Relaxed surfaces of Y12Al3O5 (Ia-3d)

Miller indices refer to the conventional cell with roughly a = 15.4 Å. A slab's termination, or an adsorbate's site, needn't be the most stable one. Unless it was free, the lattice is the bulk crystal's, which may come from another functional.

A (110) slab (12 Al, 20 O and 48 Y atoms, net moment 2.3 μB), relaxed in RPBE:
80
Lattice="13.458 0 0 -4.486 12.6883 0 0 0 26.2884" pbc="T T F"
Y 9.548 5.782 8.147
Y 6.165 6.804 8.223
O 0.138 9.977 8.197
O 9.402 3.696 8.384
Y 0.862 0.747 8.628
Y 1.246 11.796 8.609
Y 4.314 2.492 8.653
Y -1.994 10.119 8.691
O 12.261 0.889 9.033
O 3.37 11.674 9.015
Y 11.319 2.879 9.112
Al 3.333 6.79 9.078
Y 4.347 9.767 9.109
Al -1.096 5.885 9.152
Y 0.717 8.301 9.508
Y 1.502 4.401 9.573
Y 7.912 3.343 9.971
Y 7.811 9.308 10.094
O 5.604 3.139 10.192
O 10.032 9.493 10.228
Al 3.341 0.013 10.298
Al 7.842 6.314 10.65
Y 5.048 5.166 11
Y 10.629 7.492 11.046
Y 3.721 12.574 11.03
Y 11.894 0.044 11.051
O 1.102 3.925 11.669
O 1.108 8.746 11.676
Y 5.322 1.71 11.949
Al 10.138 2.335 11.898
Y 3.236 8.142 11.944
Al 5.483 10.289 11.887
Y -3.109 10.964 11.934
Y -1.029 4.513 12.001
Y 1.382 1.767 12.096
Y 0.801 10.873 12.152
Y 9.101 4.968 13.126
O 4.472 6.331 13.132
Y 6.589 7.677 13.121
O 2.218 12.67 13.12
Y 2.372 4.968 13.162
O 11.201 6.331 13.157
Y -0.14 7.677 13.167
O 8.947 12.67 13.169
Y 7.53 10.873 14.136
Y 8.111 1.767 14.192
Y 12.051 1.71 14.339
Y 5.7 4.513 14.288
Y 9.965 8.142 14.345
Al 3.409 2.335 14.391
Al -1.246 10.289 14.402
Y 3.62 10.964 14.355
O 7.831 3.925 14.619
O 7.837 8.746 14.612
Y 5.165 0.044 15.237
Y 3.9 7.492 15.243
Y -1.681 5.166 15.288
Y -3.008 12.574 15.259
Al 1.113 6.314 15.639
Al 10.07 0.013 15.991
O 12.333 3.139 16.097
O 3.303 9.493 16.06
Y 1.082 9.308 16.194
Y 1.183 3.343 16.317
Y 8.231 4.401 16.716
Y 7.446 8.301 16.78
Al 5.633 5.885 17.136
Y 4.59 2.879 17.176
Al 10.062 6.79 17.21
Y -2.382 9.767 17.179
O 5.531 0.889 17.256
O -3.359 11.674 17.273
Y 11.043 2.492 17.635
Y 4.735 10.119 17.598
Y 7.591 0.747 17.661
Y 7.975 11.796 17.679
O 2.673 3.696 17.905
Y 2.819 5.782 18.142
Y -0.564 6.804 18.066
O 6.867 9.977 18.091

A (110) slab with N added as an adsorbate (12 Al, 1 N, 20 O and 48 Y atoms, net moment 2.2 μB), relaxed in RPBE with the first 56 atoms held:
81
Lattice="13.458 0 0 -4.486 12.6883 0 0 0 26.2884" pbc="T T F"
Y 9.548 5.782 6.897
O 0.138 9.977 6.947
Y 6.165 6.804 6.973
O 9.402 3.696 7.134
Y 0.862 0.747 7.378
Y 4.314 2.492 7.403
Y -1.994 10.119 7.441
Y 1.246 11.796 7.359
O 12.261 0.889 7.783
Al 3.333 6.79 7.828
O 3.37 11.674 7.765
Y 11.319 2.879 7.862
Al -1.096 5.885 7.902
Y 4.347 9.767 7.859
Y 1.502 4.401 8.323
Y 0.717 8.301 8.258
Y 7.912 3.343 8.721
Y 7.811 9.308 8.844
O 5.604 3.139 8.942
Al 3.341 0.013 9.048
O 10.032 9.493 8.978
Al 7.842 6.314 9.4
Y 11.894 0.044 9.801
Y 5.048 5.166 9.75
Y 10.629 7.492 9.796
Y 3.721 12.574 9.78
O 1.102 3.925 10.419
O 1.108 8.746 10.426
Al 10.138 2.335 10.648
Al 5.483 10.289 10.637
Y 5.322 1.71 10.699
Y 3.236 8.142 10.694
Y -3.109 10.964 10.684
Y 1.382 1.767 10.846
Y -1.029 4.513 10.751
Y 0.801 10.873 10.902
Y 2.372 4.968 11.912
Y 9.101 4.968 11.876
O 4.472 6.331 11.882
O 11.201 6.331 11.907
Y -0.14 7.677 11.917
Y 6.589 7.677 11.871
O 2.218 12.67 11.87
O 8.947 12.67 11.919
Y 8.111 1.767 12.942
Y 7.53 10.873 12.886
Y 5.7 4.513 13.038
Y 12.051 1.71 13.089
Al 3.409 2.335 13.141
Y 9.965 8.142 13.095
Y 3.62 10.964 13.105
Al -1.246 10.289 13.152
O 7.831 3.925 13.369
O 7.837 8.746 13.362
Y 5.165 0.044 13.987
Y -3.008 12.574 14.009
Y -1.663 5.17 14.038
Y 3.875 7.508 14
Al 1.11 6.319 14.435
Al 10.075 0.02 14.733
O 3.348 9.506 14.839
O -1.111 3.15 14.877
Y 1.195 3.333 15.039
Y 1.027 9.317 15.094
Y 8.213 4.387 15.47
Y 7.46 8.284 15.539
Y 4.592 2.863 15.929
Al 5.629 5.888 15.872
Al 10.056 6.754 15.908
O 5.524 0.868 16.01
Y -2.299 9.788 16.016
O -3.367 11.753 16.027
Y 4.778 10.142 16.335
Y 7.592 0.741 16.401
Y 11.01 2.499 16.376
Y 7.991 11.841 16.437
O 2.67 3.669 16.642
N -0.397 8.987 16.711
O 6.926 9.984 16.822
Y 2.827 5.758 16.868
Y -0.561 6.943 17.025

A (110) slab with H added as an adsorbate (12 Al, 1 H, 20 O and 48 Y atoms, net moment 2.3 μB), relaxed in RPBE with the first 56 atoms held:
81
Lattice="13.458 0 0 -4.486 12.6883 0 0 0 26.2884" pbc="T T F"
Y 9.548 5.782 6.897
O 0.138 9.977 6.947
Y 6.165 6.804 6.973
O 9.402 3.696 7.134
Y 0.862 0.747 7.378
Y 4.314 2.492 7.403
Y -1.994 10.119 7.441
Y 1.246 11.796 7.359
O 12.261 0.889 7.783
Al 3.333 6.79 7.828
O 3.37 11.674 7.765
Y 11.319 2.879 7.862
Al -1.096 5.885 7.902
Y 4.347 9.767 7.859
Y 1.502 4.401 8.323
Y 0.717 8.301 8.258
Y 7.912 3.343 8.721
Y 7.811 9.308 8.844
O 5.604 3.139 8.942
Al 3.341 0.013 9.048
O 10.032 9.493 8.978
Al 7.842 6.314 9.4
Y 11.894 0.044 9.801
Y 5.048 5.166 9.75
Y 10.629 7.492 9.796
Y 3.721 12.574 9.78
O 1.102 3.925 10.419
O 1.108 8.746 10.426
Al 10.138 2.335 10.648
Al 5.483 10.289 10.637
Y 5.322 1.71 10.699
Y 3.236 8.142 10.694
Y -3.109 10.964 10.684
Y 1.382 1.767 10.846
Y -1.029 4.513 10.751
Y 0.801 10.873 10.902
Y 2.372 4.968 11.912
Y 9.101 4.968 11.876
O 4.472 6.331 11.882
O 11.201 6.331 11.907
Y -0.14 7.677 11.917
Y 6.589 7.677 11.871
O 2.218 12.67 11.87
O 8.947 12.67 11.919
Y 8.111 1.767 12.942
Y 7.53 10.873 12.886
Y 5.7 4.513 13.038
Y 12.051 1.71 13.089
Al 3.409 2.335 13.141
Y 9.965 8.142 13.095
Y 3.62 10.964 13.105
Al -1.246 10.289 13.152
O 7.831 3.925 13.369
O 7.837 8.746 13.362
Y 5.165 0.044 13.987
Y -3.008 12.574 14.009
Y -1.679 5.169 14.041
Y 3.895 7.485 13.988
Al 1.116 6.309 14.396
Al 10.069 0.011 14.74
O 12.325 3.138 14.838
O 3.298 9.487 14.796
Y 1.08 9.303 14.972
Y 1.182 3.334 15.08
Y 8.226 4.399 15.468
Y 7.45 8.301 15.53
Y 4.6 2.875 15.924
Al 5.629 5.891 15.882
Y -2.385 9.767 15.911
O 5.533 0.88 16.009
Al 10.06 6.793 15.965
O -3.367 11.669 16.024
Y 4.73 10.106 16.34
Y 7.591 0.732 16.414
Y 11.05 2.494 16.388
Y 7.97 11.794 16.43
H -0.419 8.958 16.609
O 2.686 3.676 16.658
Y -0.564 6.777 16.817
O 6.859 9.974 16.842
Y 2.818 5.759 16.912

A (110) slab with OH added as an adsorbate (12 Al, 1 H, 21 O and 48 Y atoms, net moment 2.2 μB), relaxed in RPBE with the first 56 atoms held:
82
Lattice="13.458 0 0 -4.486 12.6883 0 0 0 26.2884" pbc="T T F"
Y 9.548 5.782 6.897
O 0.138 9.977 6.947
Y 6.165 6.804 6.973
O 9.402 3.696 7.134
Y 0.862 0.747 7.378
Y 4.314 2.492 7.403
Y -1.994 10.119 7.441
Y 1.246 11.796 7.359
O 12.261 0.889 7.783
Al 3.333 6.79 7.828
O 3.37 11.674 7.765
Y 11.319 2.879 7.862
Al -1.096 5.885 7.902
Y 4.347 9.767 7.859
Y 1.502 4.401 8.323
Y 0.717 8.301 8.258
Y 7.912 3.343 8.721
Y 7.811 9.308 8.844
O 5.604 3.139 8.942
Al 3.341 0.013 9.048
O 10.032 9.493 8.978
Al 7.842 6.314 9.4
Y 11.894 0.044 9.801
Y 5.048 5.166 9.75
Y 10.629 7.492 9.796
Y 3.721 12.574 9.78
O 1.102 3.925 10.419
O 1.108 8.746 10.426
Al 10.138 2.335 10.648
Al 5.483 10.289 10.637
Y 5.322 1.71 10.699
Y 3.236 8.142 10.694
Y -3.109 10.964 10.684
Y 1.382 1.767 10.846
Y -1.029 4.513 10.751
Y 0.801 10.873 10.902
Y 2.372 4.968 11.912
Y 9.101 4.968 11.876
O 4.472 6.331 11.882
O 11.201 6.331 11.907
Y -0.14 7.677 11.917
Y 6.589 7.677 11.871
O 2.218 12.67 11.87
O 8.947 12.67 11.919
Y 8.111 1.767 12.942
Y 7.53 10.873 12.886
Y 5.7 4.513 13.038
Y 12.051 1.71 13.089
Al 3.409 2.335 13.141
Y 9.965 8.142 13.095
Y 3.62 10.964 13.105
Al -1.246 10.289 13.152
O 7.831 3.925 13.369
O 7.837 8.746 13.362
Y 5.165 0.044 13.987
Y -3.008 12.574 14.009
Y -1.674 5.166 14.042
Y 3.899 7.48 13.989
Al 1.116 6.312 14.419
Al 10.062 0.015 14.746
O 12.331 3.134 14.832
O 3.307 9.482 14.789
Y 1.09 9.3 14.954
Y 1.187 3.333 15.086
Y 8.234 4.396 15.467
Y 7.455 8.309 15.533
Y 4.607 2.875 15.921
Al 5.64 5.891 15.88
Y -2.398 9.784 15.917
O 5.522 0.876 16.014
Al 10.066 6.794 15.963
O -3.366 11.686 16.034
Y 4.72 10.105 16.349
Y 7.581 0.722 16.421
Y 11.058 2.498 16.387
Y 7.963 11.791 16.428
O 2.695 3.675 16.662
O 6.849 9.974 16.85
Y 2.827 5.756 16.917
Y -0.568 6.745 16.857
O -0.361 9.062 16.871
H 0.093 9.464 17.634

A (110) slab with OH added as an adsorbate (12 Al, 1 H, 21 O and 48 Y atoms, net moment 2.4 μB), relaxed in RPBE with the first 56 atoms held:
82
Lattice="13.458 0 0 -4.486 12.6883 0 0 0 26.2884" pbc="T T F"
Y 9.548 5.782 6.897
O 0.138 9.977 6.947
Y 6.165 6.804 6.973
O 9.402 3.696 7.134
Y 0.862 0.747 7.378
Y 4.314 2.492 7.403
Y -1.994 10.119 7.441
Y 1.246 11.796 7.359
O 12.261 0.889 7.783
Al 3.333 6.79 7.828
O 3.37 11.674 7.765
Y 11.319 2.879 7.862
Al -1.096 5.885 7.902
Y 4.347 9.767 7.859
Y 1.502 4.401 8.323
Y 0.717 8.301 8.258
Y 7.912 3.343 8.721
Y 7.811 9.308 8.844
O 5.604 3.139 8.942
Al 3.341 0.013 9.048
O 10.032 9.493 8.978
Al 7.842 6.314 9.4
Y 11.894 0.044 9.801
Y 5.048 5.166 9.75
Y 10.629 7.492 9.796
Y 3.721 12.574 9.78
O 1.102 3.925 10.419
O 1.108 8.746 10.426
Al 10.138 2.335 10.648
Al 5.483 10.289 10.637
Y 5.322 1.71 10.699
Y 3.236 8.142 10.694
Y -3.109 10.964 10.684
Y 1.382 1.767 10.846
Y -1.029 4.513 10.751
Y 0.801 10.873 10.902
Y 2.372 4.968 11.912
Y 9.101 4.968 11.876
O 4.472 6.331 11.882
O 11.201 6.331 11.907
Y -0.14 7.677 11.917
Y 6.589 7.677 11.871
O 2.218 12.67 11.87
O 8.947 12.67 11.919
Y 8.111 1.767 12.942
Y 7.53 10.873 12.886
Y 5.7 4.513 13.038
Y 12.051 1.71 13.089
Al 3.409 2.335 13.141
Y 9.965 8.142 13.095
Y 3.62 10.964 13.105
Al -1.246 10.289 13.152
O 7.831 3.925 13.369
O 7.837 8.746 13.362
Y 5.165 0.044 13.987
Y -3.008 12.574 14.009
Y 3.895 7.486 14.009
Y -1.678 5.178 14.057
Al 1.114 6.317 14.422
Al 10.07 0.014 14.734
O 3.304 9.487 14.832
O 12.33 3.153 14.86
Y 1.076 9.318 14.899
Y 1.185 3.328 15.025
Y 8.231 4.418 15.463
Y 7.46 8.307 15.536
Y 4.584 2.87 15.925
Al 5.626 5.888 15.895
Y -2.37 9.788 15.94
O 5.532 0.888 16.006
Al 10.074 6.813 15.992
O -3.344 11.694 16.033
Y 4.755 10.145 16.334
Y 7.592 0.751 16.41
Y 11.026 2.476 16.375
Y 7.986 11.81 16.425
O 2.649 3.64 16.641
O 6.884 9.986 16.838
Y 2.77 5.731 16.948
Y -0.497 6.845 16.892
O 1.108 6.343 18.39
H 1.095 6.382 19.358
